Relaxed structures: amorphous Si45Al37Y18 oxide

A learned potential made each cell by melting and quenching, and DFT then relaxed it at 0 K.

A cell of the glass, with its volume free (Al13O62Si16Y7), relaxed in r2SCAN+rVV10:
98
Lattice="10.6959 0 0 0 10.6959 0 0 0 10.6959" pbc="T T T"
O 3.668 0.231 0.033
O 10.042 0.43 0.166
O 9.19 3.819 0.224
O 1.579 1.69 0.623
Y 4.056 2.321 0.603
Si 10.408 4.655 0.786
O 3.665 4.835 0.793
O 2.006 7.201 0.788
O 5.602 9.024 0.81
Y 3.398 8.972 0.966
Si 5.21 5.311 1.089
Al 0.46 7.971 1.206
O 5.875 3.85 1.329
Al 0.649 0.409 1.397
O 9.938 6.131 1.386
O 5.991 1.177 1.585
O 1.363 9.546 1.727
O 8.477 1.997 1.8
Al 6.79 2.614 2.15
O 0.303 3.85 2.127
Al 5.895 10.202 2.072
O 5.278 6.379 2.298
O 4.251 10.259 2.777
O 10.484 0.635 2.922
O 3.555 2.17 2.871
Si 9.46 6.586 2.921
O 10.374 7.942 2.877
O 7.91 6.745 3.124
Si 9.156 1.465 3.207
Al 6.326 7.358 3.309
O 6.733 9.143 3.284
Si 3.65 0.76 3.677
Si 10.625 3.996 3.676
O 6.528 3.172 3.773
O 9.952 5.426 3.948
O 7.998 0.773 4.114
O 9.506 2.838 4.094
O 3.094 8.154 4.148
Y 1.067 9.047 4.303
O 2.295 0.312 4.415
Y 4.358 3.67 4.396
O 1.224 3.807 4.609
Al 7.461 9.873 4.757
O 4.656 1.24 4.943
O 3.491 5.549 4.902
O 5.533 7.042 4.944
Si 3.784 7.108 5.126
O 0.68 7.357 5.518
Y 7.561 2.833 5.615
O 8.763 9.351 5.765
O 6.083 9.915 5.796
O 5.668 4.117 6.111
Si 1.52 3.817 6.214
Al 6.101 5.838 6.18
O 7.812 5.831 6.156
O 0.431 10.202 6.23
Si 5.266 0.466 6.292
O 3.009 3.127 6.338
Y 1.985 0.935 6.54
O 9.096 1.151 6.732
O 3.658 7.506 6.731
Si 9.597 10.27 6.8
O 0.575 2.673 6.879
O 1.485 5.234 6.94
Si 0.687 6.7 6.946
O 6.247 1.579 6.993
O 3.963 0.154 7.207
O 8.895 3.822 7.231
Si 8.663 5.429 7.467
O 9.965 6.325 7.585
Al 9.684 2.384 7.876
O 5.543 5.951 7.851
O 1.432 7.641 8.047
Y 4.197 4.101 8.107
Si 3.036 7.514 8.244
O 9.567 9.904 8.395
O 2.015 0.645 8.771
Al 6.482 1.572 8.804
O 7.88 5.619 8.87
O 6.663 8.002 8.967
Al 3.793 10.543 9.008
O 5.695 0.005 9.109
O 3.223 6.095 9.075
Si 6.504 6.439 9.083
O 8.178 1.891 9.175
O 3.556 8.752 9.175
O 10.674 2.305 9.345
O 5.335 2.764 9.361
O 2.689 3.055 9.433
Si 1.546 1.939 9.687
Al 6.425 9.35 9.981
Si 9.437 9.784 10.021
O 0.898 4.895 10.462
O 5.825 5.975 10.461
O 7.938 9.905 10.539
Al 9.198 2.093 10.615
Al 2.392 5.717 10.616
O 10.249 8.532 10.563

A cell of the glass, with its volume free (Al14O64Si17Y6), relaxed in r2SCAN+rVV10:
101
Lattice="11.0587 0 0 0 11.0587 0 0 0 11.0587" pbc="T T T"
Y 0.295 9.955 0.137
O 2.191 8.027 0.239
O 4.28 9.469 0.182
Y 9.033 7.643 0.573
O 8.203 2.271 0.71
Al 6.299 5.563 0.905
O 9.155 10.511 0.921
Si 3.084 9.003 1.196
O 6.245 3.85 1.255
O 0.109 3.954 1.288
O 4.842 6.329 1.445
O 7.759 6.206 1.597
O 10.954 8.416 1.567
O 2.085 10.244 1.58
Al 7.389 2.915 2.143
O 1.436 1.828 2.333
Si 0.195 2.769 2.384
O 3.656 8.361 2.551
O 9.904 1.831 2.84
Si 4.634 7.084 2.845
O 3.873 0.783 2.858
O 6.627 1.536 2.88
O 6.088 10.193 2.938
Y 8.183 10.552 2.946
Al 2.179 0.363 2.964
Si 10.572 7.984 3.049
O 10.384 6.358 3.066
O 8.997 8.489 3.135
Si 5.38 0.541 3.241
O 8.265 3.706 3.493
O 6.016 7.426 3.595
O 10.956 3.712 3.785
Y 8.012 6.375 3.86
O 3.872 6.22 4.023
Si 9.496 2.86 4.112
O 0.532 8.355 4.209
Al 11.026 5.409 4.384
O 1.317 10.801 4.367
O 5.325 0.685 4.949
O 1.454 5.754 5.072
O 7.684 10.382 5.238
O 6.591 5.333 5.303
Si 3.016 5.717 5.3
Si 0.701 9.602 5.29
O 9.577 5.484 5.363
O 9.614 2.225 5.543
O 3.529 4.195 5.625
O 7.846 7.715 5.7
Y 5.656 7.284 5.805
Si 6.163 10.518 5.763
O 10.239 9.76 5.873
O 1.489 2.545 6.023
O 5.194 9.32 6.021
O 6.494 2.893 6.248
Al 8.638 9.164 6.236
Al 5.281 1.757 6.429
O 3.426 6.79 6.492
O 1.685 9.108 6.468
Si 6.718 4.415 6.598
Al 10.938 2.526 6.71
Si 2.709 3.283 6.729
Si 9.556 5.255 7.001
O 6.216 0.407 7.112
O 10.674 4.161 7.233
O 3.81 2.111 7.308
O 8.091 4.649 7.423
Al 2.437 7.935 7.442
O 5.552 4.821 7.71
O 9.769 6.643 7.784
O 7.807 9.392 7.884
O 2.407 4.237 7.966
O 11.052 1.526 8.122
O 6.021 7.246 8.264
O 1.389 7.084 8.646
Al 6.747 0.16 8.765
O 3.448 8.415 8.89
Si 6.902 8.494 8.898
Si 5.461 5.836 8.964
Al 10.744 7.12 9.106
Al 3.785 1.658 9.248
O 5.749 9.708 9.166
O 3.288 11.008 9.303
O 5.537 1.253 9.414
O 8.078 0.915 9.534
Si 0.445 2.072 9.543
O 3.932 5.894 9.524
Al 2.902 4.154 9.621
Si 4.128 9.701 9.636
O 2.065 2.309 9.744
O 10.85 3.538 9.868
O 10.363 8.589 9.929
O 4.332 3.251 9.976
Al 2.554 6.924 9.996
O 6.414 5.338 10.169
Y 6.561 2.959 10.257
O 7.474 8.059 10.283
O 1.804 5.183 10.622
O 10.417 6.026 10.586
O 10.818 1.067 10.676
Si 0.236 4.693 10.89
Al 9.023 0.924 10.987

A cell of the glass, with its volume free (Al13O62Si16Y7), relaxed in r2SCAN+rVV10:
98
Lattice="10.7889 0 0 0 10.7889 0 0 0 10.7889" pbc="T T T"
O 7.721 6.865 0.163
O 2.441 8.839 0.24
O 9.678 9.707 0.252
O 5.038 7.466 0.476
Si 6.456 2.334 0.609
Si 9.196 6.557 0.658
Al 4.457 0.268 0.828
O 7.201 3.735 0.953
O 7.645 1.259 1.052
Y 9.457 3.011 1.346
O 5.184 1.732 1.371
O 9.435 5.135 1.397
O 2.502 5.557 1.395
O 5.684 9.91 1.492
O 9.909 7.464 1.822
Si 2.253 9.427 1.761
O 3.021 0.139 1.892
Al 9.939 9.21 1.871
O 2.773 3.031 2.047
Al 5.002 8.341 1.956
Al 7.147 10.731 2.181
O 4.967 4.624 2.265
Si 3.364 4.489 2.369
O 0.792 9.596 2.351
Al 6.699 4.512 2.464
Y 0.509 5.73 2.637
O 3.302 8.465 2.575
O 8.52 9.79 2.733
Al 2.893 1.601 2.985
O 0.05 3.56 2.955
O 7.316 5.926 3.248
O 7.665 3.308 3.383
O 5.469 7.709 3.482
O 6.558 0.232 3.836
O 2.872 4.99 3.863
O 1.538 1.188 3.989
O 4.303 1.829 4.009
O 1.258 7.257 4.168
Si 6.37 6.615 4.324
Y 3.401 7.16 4.546
Si 5.555 1.133 4.724
Al 0.01 3.661 4.702
O 10.547 5.398 4.835
Si 7.828 3.111 4.973
O 5.237 5.679 5.01
O 9.629 7.859 5.041
Y 8.313 9.431 5.014
Si 1.115 0.117 5.086
O 9.425 2.486 5.081
O 10.331 10.558 5.115
Si 0.093 6.952 5.29
O 2.406 9.88 5.327
O 6.438 2.321 5.425
O 6.992 7.496 5.514
O 4.958 0.184 5.934
O 1.287 3.485 5.907
Y 3.95 4.154 5.852
O 7.933 4.303 6.022
O 4.486 8.469 6.197
Si 3.75 9.912 6.304
O 8.218 0.535 6.422
Al 9.797 1.251 6.371
O 0.867 1.017 6.539
O 3.32 2.125 6.624
O 3.017 6.042 6.63
O 0.735 7.266 6.774
Si 1.781 2.347 6.943
Al 6.11 7.99 6.985
O 7.347 9.204 7.195
Al 8.662 4.134 7.589
Si 2.001 6.781 7.643
O 9.636 2.538 7.738
O 4.981 3.685 7.802
O 3.279 10.341 7.76
Si 7.763 10.618 7.844
O 9.922 5.276 7.893
Y 4.634 1.357 8.328
O 1.567 2.559 8.51
O 5.873 7.324 8.52
O 6.561 0.517 8.589
O 2.632 7.936 8.618
O 9.204 10.566 8.609
O 7.438 4.378 8.792
O 1.544 5.713 8.867
Si 5.887 4.097 9.065
Al 10.749 2.545 9.152
Si 10.736 5.408 9.249
Al 2.549 9.714 9.34
O 0.919 10.34 9.32
O 5.824 2.646 9.913
Si 10.237 10.627 9.882
O 3.822 0.114 10.038
O 5.212 5.264 9.983
O 10.599 4.009 10.098
Al 6.218 6.786 10.105
O 10.289 6.621 10.212
O 10.24 1.435 10.406
Y 3.227 6.629 10.434

A cell of the glass, with its volume free (Al14O64Si17Y6), relaxed in r2SCAN+rVV10:
101
Lattice="11.0176 0 0 0 11.0176 0 0 0 11.0176" pbc="T T T"
Al 7.859 3.886 0.169
Al 2.057 8.069 0.181
Al 8.53 0.777 0.466
O 1.492 6.414 0.516
O 1.071 9.452 0.511
O 10.239 0.103 0.638
O 9.053 2.483 0.604
O 0.276 4.09 0.718
O 7.848 8.868 0.773
O 2.833 3.384 0.991
Y 4.208 10.427 0.984
O 6.402 3.438 1.13
O 8.835 4.625 1.513
O 3.222 8.488 1.507
Si 10.042 3.454 1.648
O 7.236 0.687 1.707
O 1.995 0.876 1.794
O 4.443 1.504 1.92
Al 0.306 0.468 2.027
Al 6.13 2.014 2.022
Y 5.809 5.566 1.954
Si 2.953 2.155 2.075
O 9.775 7.503 2.243
Si 8.3 8.237 2.154
O 7.276 7.005 2.542
O 10.492 1.975 2.579
Y 1.709 4.995 2.569
O 3.729 6.232 2.603
Si 2.933 7.635 2.871
O 1.349 7.303 3.044
O 10.634 4.233 3.119
O 5.136 10.034 3.181
O 0.195 10.281 3.286
O 2.566 2.968 3.416
O 8.439 9.303 3.363
Y 8.814 5.598 3.544
Al 10.808 8.054 3.583
O 6.683 4.684 3.699
O 6.358 2.058 3.759
Y 7.109 10.84 3.873
O 3.221 8.519 4.176
Al 10.304 2.725 4.29
O 8.627 3.272 4.486
Si 4.428 9.516 4.547
Si 6.977 3.316 4.557
O 2.31 5.112 4.712
O 10.239 6.716 4.71
Si 0.081 10.569 4.905
O 9.908 0.725 5.111
Al 2.187 3.337 5.216
O 10.886 8.991 5.253
O 0.519 2.968 5.421
O 5.482 8.67 5.428
O 3.956 10.749 5.433
O 1.405 0.105 5.581
O 7.408 0.409 5.856
O 3.109 2.116 6.023
O 6.382 3.543 6.019
Si 2.831 0.573 6.218
Si 2.512 5.87 6.156
O 4.007 6.495 6.23
O 6.649 6.573 6.196
Al 10.806 7.431 6.202
Si 8.823 0.681 6.5
Si 5.319 7.437 6.49
O 1.393 6.92 6.571
Al 6.869 4.966 6.828
O 2.369 4.466 7.01
O 8.612 4.769 7.205
O 8.85 2.073 7.312
O 9.467 10.485 7.294
O 9.716 7.585 7.511
O 2.822 0.15 7.786
O 5.046 8.107 7.966
Si 9.152 3.454 8.08
Al 1.38 3.716 8.208
O 10.731 3.548 8.297
Al 9.265 9.106 8.277
O 6.278 5.413 8.391
Y 8.532 6.323 8.969
O 7.791 8.438 9.007
O 2.375 2.442 9.053
Si 2.454 0.774 9.224
O 8.348 3.766 9.47
Si 4.55 8.189 9.502
O 10.304 9.266 9.636
O 0.95 0.341 9.662
O 1.756 4.704 9.695
Si 5.606 5.374 9.819
O 2.992 8.475 9.782
O 4.633 4.14 10.041
O 10.332 5.959 10.005
O 7.826 0.071 10.1
O 4.804 6.73 10.222
Al 3.055 3.57 10.291
Al 7.23 9.481 10.291
O 3.533 0.561 10.368
O 5.43 9.287 10.379
Si 0.115 10.254 10.514
Si 0.584 5.345 10.677
O 6.904 5.481 10.84

A cell of the glass, with its volume free (Al13O62Si16Y7), relaxed in r2SCAN+rVV10:
98
Lattice="10.6989 0 0 0 10.6989 0 0 0 10.6989" pbc="T T T"
O 7.43 10.546 0.015
O 0.456 0.918 0.171
O 1.306 6.746 0.218
O 8.753 2.377 0.317
O 2.318 9.781 0.345
Y 5.293 6.828 0.392
O 8.954 7.295 0.599
O 5.058 0.348 0.693
Si 4.593 1.911 0.746
O 2.957 1.677 0.814
Si 1.785 0.548 0.946
O 7.605 4.69 1.047
Al 0.486 5.305 0.973
Al 1.908 8.233 1.167
Si 6.334 10.131 1.194
O 6.06 8.568 1.279
O 1.597 4.258 1.737
O 3.406 7.552 1.76
O 0.441 8.658 2.043
O 5.261 2.593 2.133
Al 9.543 7.675 2.173
O 10.218 5.944 2.265
Y 7.888 2.048 2.374
Al 8.589 5.227 2.41
O 4.744 5.344 2.433
O 1.273 0.304 2.481
O 6.819 0.108 2.603
O 9.039 9.241 2.872
Si 10.495 10.102 2.906
O 8.007 6.762 2.981
Si 4.761 3.832 3.099
O 9.607 0.85 3.189
Al 3.7 6.612 3.22
O 8.723 3.766 3.254
Si 1.871 4.31 3.338
O 3.257 3.396 3.571
O 2.275 5.808 3.814
O 0.762 3.511 4.199
O 5.843 3.899 4.296
O 0.36 9.792 4.451
Y 7.834 10.375 4.52
Y 1.39 1.349 4.59
Si 8.219 7.005 4.579
O 4.304 7.369 4.722
O 9.792 7.46 4.693
O 7.454 1.927 4.893
O 7.229 8.246 4.879
O 3.064 0.102 4.991
Y 9.451 3.395 5.278
O 7.929 5.675 5.372
Si 6.215 2.835 5.503
Si 0.065 8.53 5.475
O 5.673 10.068 5.482
Al 5.602 8.264 5.617
O 4.857 2.014 5.737
O 1.421 7.822 5.886
O 10.357 1.543 6.027
Si 4.182 10.459 6.048
Al 3.059 7.37 6.135
O 2.056 2.337 6.609
O 9.802 9.213 6.596
O 3.893 8.889 6.698
O 6.624 3.593 6.879
Al 3.704 2.25 7.019
O 9.578 4.445 7.069
O 3.613 5.997 7.068
O 6.188 7.503 7.118
O 3.966 0.541 7.522
Al 0.666 1.74 7.45
Y 7.639 5.547 7.518
O 0.988 0.105 8.15
O 4.169 3.55 8.075
O 6.969 9.751 8.206
Al 10.164 9.907 8.153
Si 4.18 5.183 8.319
Si 6.254 8.332 8.509
Al 10.374 4.605 8.596
O 6.583 1.556 8.677
O 1.276 5.222 8.719
O 2.018 7.877 8.682
O 9.056 0.546 8.825
O 0.008 2.743 8.758
Al 6.069 3.252 8.799
O 5.721 5.255 8.838
O 9.395 6.234 8.804
Y 3.028 9.701 8.834
Si 7.423 0.315 9.137
O 7.782 3.925 9.194
Si 1.966 6.466 9.395
O 7.292 7.449 9.422
O 4.894 8.404 9.379
O 9.778 8.777 9.36
O 3.494 5.865 9.704
Si 8.954 7.48 9.738
Al 9.977 1.658 9.922
O 5.163 2.898 10.346
O 10.026 4.529 10.537
Si 8.474 3.953 10.614

A cell of the glass, with its volume free (Al14O62Si16Y6), relaxed in r2SCAN+rVV10:
98
Lattice="10.6736 0 0 0 10.6736 0 0 0 10.6736" pbc="T T T"
O 4.882 3.956 0.021
Si 0.507 7.528 0.493
Y 6.318 9.301 0.509
Y 9.622 10.274 0.507
O 3.292 1.982 0.554
O 10.648 2.915 0.751
O 8.966 5.127 0.764
Si 3.073 8.843 0.881
Si 4.574 2.775 1.126
Y 3.568 5.808 1.088
O 4.512 8.176 1.102
O 5.702 1.62 1.218
O 1.994 7.613 1.204
O 8.142 2.733 1.544
Si 9.416 3.678 1.494
O 9.951 7.769 1.501
O 7.679 0.091 1.565
O 7.068 7.249 1.793
Al 8.745 6.601 1.934
Y 1.657 1.483 1.952
Si 7.129 1.552 1.983
O 1.766 5.026 1.987
O 2.866 9.958 2.092
O 4.46 3.629 2.505
O 10.388 0.65 2.609
O 9.988 4.204 2.886
O 4.732 6.23 2.977
Si 6.231 6.84 3.138
Si 0.926 4.507 3.229
O 6.765 1.886 3.516
O 1.443 3.005 3.629
O 2.978 1.101 3.728
O 6.875 5.356 3.672
O 9.053 6.757 3.657
O 5.09 9.889 3.738
Si 3.524 10.246 3.662
Al 5.184 4.609 3.751
Si 10.021 0.423 4.19
O 9.511 9.586 4.243
O 6.538 7.757 4.42
O 0.76 5.398 4.55
Al 9.895 7.989 4.665
O 8.975 1.551 4.797
O 2.902 9.435 4.885
Si 7.328 1.395 4.963
Al 8.05 6.088 5.027
O 0.751 0.537 5.136
Al 1.92 2.074 5.093
Al 6.041 9.286 5.16
O 7.19 10.53 5.253
O 4.817 4.615 5.424
O 0.746 8.167 5.563
O 8.787 4.599 5.698
Al 10.534 4.485 5.754
O 6.233 2.213 5.939
Al 1.557 9.725 5.911
O 3.384 2.13 6.047
O 9.122 7.225 6.066
O 0.881 3.121 6.231
O 6.883 6.013 6.412
Si 4.801 1.802 6.656
Si 5.386 5.412 6.696
O 4.911 0.162 6.849
Al 0.374 7.124 6.979
O 6.389 8.861 7.052
O 0.267 5.388 7.226
Al 7.898 4.577 7.321
O 4.353 6.493 7.253
O 8.403 2.911 7.561
O 1.842 10.121 7.625
Al 1.195 3.84 7.886
O 6.024 4.441 7.892
Si 6.037 10.224 7.902
O 7.415 0.442 8.039
O 1.971 7.358 7.975
O 10.365 8.358 8.043
Y 8.248 7.913 8.062
O 2.671 4.713 8.185
O 4.653 2.203 8.264
Si 3.138 6.242 8.343
O 8.466 5.722 8.617
Si 8.044 1.826 8.667
O 1.484 2.268 8.78
Al 1.319 8.873 8.778
Y 3.023 0.756 9.159
Al 5.592 3.36 9.196
O 10.45 3.748 9.168
O 5.355 10.121 9.357
O 9.403 1.358 9.517
O 7.016 2.515 9.689
Al 9.741 5.248 9.705
O 3.682 6.518 9.806
Si 0.192 2.198 9.852
O 8.073 8.917 10.056
O 2.782 9.421 10.071
O 0.369 6.269 10.208
O 0.424 8.901 10.331
O 0.85 0.811 10.609
